Relaxed structures: P21/c MoO2(10-1) on F-43m CuCl(110)

3 cells of MoO2(10-1) on 4 of CuCl(110), with [101] along [001]; the film is strained by +3.3% and −4.3% in the plane and −0.2% along its normal. The learned potential PET-MAD placed the film on the substrate, for up to three pairs of terminations. DFT then relaxed up to 6 Å on each side of the interface, with the rest of the substrate held and the rest of the film rigid, and the same atoms of each slab alone.

The interface (48 Cl, 48 Cu, 30 Mo and 60 O atoms), relaxed in r2SCAN+rVV10:
186
Lattice="0 5.3291 0 -15.0731 0 0 0 0 50.4" pbc="T T F"
Cl -15.062 3.621 7.315
Cl -11.293 3.621 7.315
Cl -7.525 3.621 7.315
Cl -3.757 3.621 7.315
Cu -13.174 2.866 8.381
Cu -9.406 2.866 8.381
Cu -5.638 2.866 8.381
Cu -1.87 2.866 8.381
Cu -15.058 4.483 9.353
Cu -11.29 4.483 9.353
Cu -7.521 4.483 9.353
Cu -3.753 4.483 9.353
Cl -13.182 0.84 9.455
Cl -9.414 0.84 9.455
Cl -5.646 0.84 9.455
Cl -1.877 0.84 9.455
Cu -13.193 2.542 10.922
Cu -9.425 2.542 10.922
Cu -5.656 2.542 10.922
Cu -1.888 2.542 10.922
Cl -11.306 3.783 11.488
Cl -7.537 3.783 11.488
Cl -3.769 3.783 11.488
Cl -0.001 3.783 11.488
Cu -11.305 0 13.176
Cu -7.536 0 13.176
Cu -3.768 0 13.176
Cu 0 0 13.176
Cl -13.189 1.332 13.176
Cl -9.421 1.332 13.176
Cl -5.652 1.332 13.176
Cl -1.884 1.332 13.176
Cu -13.189 2.665 15.06
Cu -9.421 2.665 15.06
Cu -5.652 2.665 15.06
Cu -1.884 2.665 15.06
Cl -11.305 3.997 15.06
Cl -7.536 3.997 15.06
Cl -3.768 3.997 15.06
Cl 0 3.997 15.06
Cu -11.305 0 16.944
Cu -7.536 0 16.944
Cu -3.768 0 16.944
Cu 0 0 16.944
Cl -13.189 1.332 16.944
Cl -9.421 1.332 16.944
Cl -5.652 1.332 16.944
Cl -1.884 1.332 16.944
Cu -13.189 2.665 18.829
Cu -9.421 2.665 18.829
Cu -5.652 2.665 18.829
Cu -1.884 2.665 18.829
Cl -11.305 3.997 18.829
Cl -7.536 3.997 18.829
Cl -3.768 3.997 18.829
Cl 0 3.997 18.829
Cu -11.305 0 20.713
Cu -7.536 0 20.713
Cu -3.768 0 20.713
Cu 0 0 20.713
Cl -13.189 1.332 20.713
Cl -9.421 1.332 20.713
Cl -5.652 1.332 20.713
Cl -1.884 1.332 20.713
Cu -13.189 2.665 22.597
Cu -9.421 2.665 22.597
Cu -5.652 2.665 22.597
Cu -1.884 2.665 22.597
Cl -11.305 3.997 22.597
Cl -7.536 3.997 22.597
Cl -3.768 3.997 22.597
Cl 0 3.997 22.597
Cl -5.723 1.122 24.261
Cl -9.665 1.161 24.279
Cl -1.661 1.186 24.351
Cl -13.204 1.338 24.464
Cu -7.789 0.024 24.685
Cu -14.506 4.844 24.799
Cu -11.894 4.856 24.766
Cu -3.659 0.319 24.873
Cu -4.985 2.286 26.072
Cl -7.381 3.648 26.111
Cu -9.186 2.122 26.241
Cu -2.292 2.285 26.224
Cu -13.147 3.169 26.322
Cl -0.215 3.733 26.543
Cl -11.009 3.781 26.49
Cl -3.717 4.046 26.458
Cu -7.721 0.181 27.235
Cl -5.76 1.196 27.892
Cl -13.122 1.228 27.998
Cl -2.131 1.261 28.326
Cl -9.151 1.414 28.372
Cu -11.256 0.822 29.032
Cu -15.054 0.88 28.959
Cu -4.006 0.773 29.323
O -10.6 0.317 30.755
O -5.076 0.321 30.817
O -0.251 0.325 30.79
O -10.505 2.919 30.787
O -5.285 2.914 30.809
O -0.316 2.91 30.806
Mo -10.618 4.275 32.141
Mo -5.517 4.268 32.142
Mo -0.523 4.272 32.146
Mo -10.579 1.629 32.222
Mo -5.477 1.633 32.229
Mo -0.485 1.629 32.237
O -6.747 0.282 32.901
O -1.738 0.279 32.943
O -11.776 0.279 33.009
O -6.74 2.962 32.986
O -1.721 2.965 33.017
O -11.737 2.969 33.092
O -14.198 4.275 33.334
O -9.162 4.284 33.273
O -14.111 1.635 33.424
O -9.095 1.632 33.382
O -4.069 1.64 33.449
O -4.162 4.276 33.366
Mo -13.108 0.162 34.528
Mo -8.08 0.166 34.48
Mo -3.049 0.167 34.521
Mo -8.102 3.094 34.541
Mo -13.13 3.092 34.594
Mo -3.068 3.094 34.588
O -12.083 1.616 35.518
O -7.04 1.618 35.474
O -2.011 1.619 35.494
O -11.98 4.316 35.641
O -6.938 4.317 35.592
O -1.909 4.317 35.62
O -14.505 0.311 35.801
O -9.475 0.308 35.784
O -4.437 0.31 35.81
O -14.595 3.024 35.895
O -9.561 3.023 35.872
O -4.528 3.023 35.9
Mo -10.617 1.546 36.862
Mo -5.593 1.546 36.862
Mo -0.569 1.546 36.862
Mo -10.548 4.464 36.988
Mo -5.524 4.464 36.988
Mo -0.5 4.464 36.988
O -11.584 2.983 37.98
O -6.559 2.983 37.98
O -1.535 2.983 37.98
O -11.653 0.367 38.092
O -6.629 0.367 38.092
O -1.604 0.367 38.092
O -14.188 1.678 38.218
O -9.164 1.678 38.218
O -4.139 1.678 38.218
O -14.093 4.377 38.333
O -9.069 4.377 38.333
O -4.045 4.377 38.333
Mo -13.05 2.91 39.262
Mo -8.026 2.91 39.262
Mo -3.002 2.91 39.262
Mo -13.099 0.492 39.35
Mo -8.075 0.492 39.35
Mo -3.05 0.492 39.35
O -12.063 4.348 40.441
O -7.038 4.348 40.441
O -2.014 4.348 40.441
O -12.02 1.725 40.537
O -6.996 1.725 40.537
O -1.971 1.725 40.537
O -14.503 0.396 40.827
O -9.479 0.396 40.827
O -4.454 0.396 40.827
O -14.436 3.047 40.757
O -9.412 3.047 40.757
O -4.388 3.047 40.757
Mo -10.636 4.325 41.643
Mo -5.612 4.325 41.643
Mo -0.587 4.325 41.643
Mo -10.598 1.794 41.718
Mo -5.574 1.794 41.718
Mo -0.549 1.794 41.718
O -10.908 0.368 42.949
O -5.884 0.368 42.949
O -0.859 0.368 42.949
O -10.676 3.089 43.1
O -5.651 3.089 43.1
O -0.627 3.089 43.1

The strained slab of P21/c MoO2(10-1) alone (30 Mo and 60 O atoms), relaxed in r2SCAN+rVV10:
90
Lattice="0 5.3291 0 -15.0731 0 0 0 0 25.6" pbc="T T F"
O -10.46 0.615 6.707
O -5.435 0.615 6.707
O -0.411 0.615 6.707
O -10.481 3.217 6.697
O -5.457 3.217 6.697
O -0.433 3.217 6.697
Mo -10.701 4.575 8.023
Mo -5.676 4.575 8.023
Mo -0.652 4.575 8.023
Mo -10.659 1.92 8.106
Mo -5.635 1.92 8.106
Mo -0.61 1.92 8.106
O -11.912 0.576 8.825
O -6.887 0.576 8.825
O -1.863 0.576 8.825
O -11.908 3.257 8.866
O -6.883 3.257 8.866
O -1.859 3.257 8.866
O -14.33 4.57 9.213
O -9.306 4.57 9.213
O -4.281 4.57 9.213
O -14.24 1.928 9.307
O -9.215 1.928 9.307
O -4.191 1.928 9.307
Mo -13.217 0.454 10.382
Mo -8.193 0.454 10.382
Mo -3.168 0.454 10.382
Mo -13.24 3.385 10.448
Mo -8.216 3.385 10.448
Mo -3.191 3.385 10.448
O -12.183 1.909 11.367
O -7.158 1.908 11.367
O -2.134 1.909 11.367
O -12.082 4.604 11.492
O -7.058 4.605 11.492
O -2.033 4.605 11.492
O -14.607 0.6 11.673
O -9.582 0.6 11.673
O -4.558 0.6 11.673
O -14.695 3.313 11.762
O -9.67 3.313 11.762
O -4.646 3.313 11.762
Mo -10.73 1.835 12.735
Mo -5.706 1.835 12.735
Mo -0.682 1.835 12.735
Mo -10.661 4.753 12.861
Mo -5.637 4.753 12.861
Mo -0.613 4.753 12.861
O -11.697 3.272 13.853
O -6.672 3.272 13.853
O -1.648 3.272 13.853
O -11.766 0.656 13.964
O -6.742 0.656 13.964
O -1.717 0.656 13.964
O -14.301 1.967 14.09
O -9.277 1.967 14.09
O -4.252 1.967 14.09
O -14.206 4.667 14.206
O -9.182 4.667 14.206
O -4.158 4.667 14.206
Mo -13.163 3.199 15.135
Mo -8.139 3.199 15.135
Mo -3.115 3.199 15.135
Mo -13.212 0.782 15.223
Mo -8.188 0.782 15.223
Mo -3.163 0.782 15.223
O -12.176 4.637 16.314
O -7.151 4.637 16.314
O -2.127 4.637 16.314
O -12.133 2.014 16.41
O -7.109 2.014 16.41
O -2.084 2.014 16.41
O -14.549 3.336 16.63
O -9.525 3.336 16.63
O -4.5 3.336 16.63
O -14.616 0.685 16.7
O -9.592 0.685 16.7
O -4.567 0.685 16.7
Mo -10.749 4.614 17.516
Mo -5.725 4.614 17.516
Mo -0.7 4.614 17.516
Mo -10.711 2.083 17.59
Mo -5.687 2.083 17.59
Mo -0.662 2.083 17.59
O -11.021 0.657 18.822
O -5.997 0.657 18.822
O -0.972 0.657 18.822
O -10.789 3.378 18.973
O -5.764 3.378 18.973
O -0.74 3.378 18.973
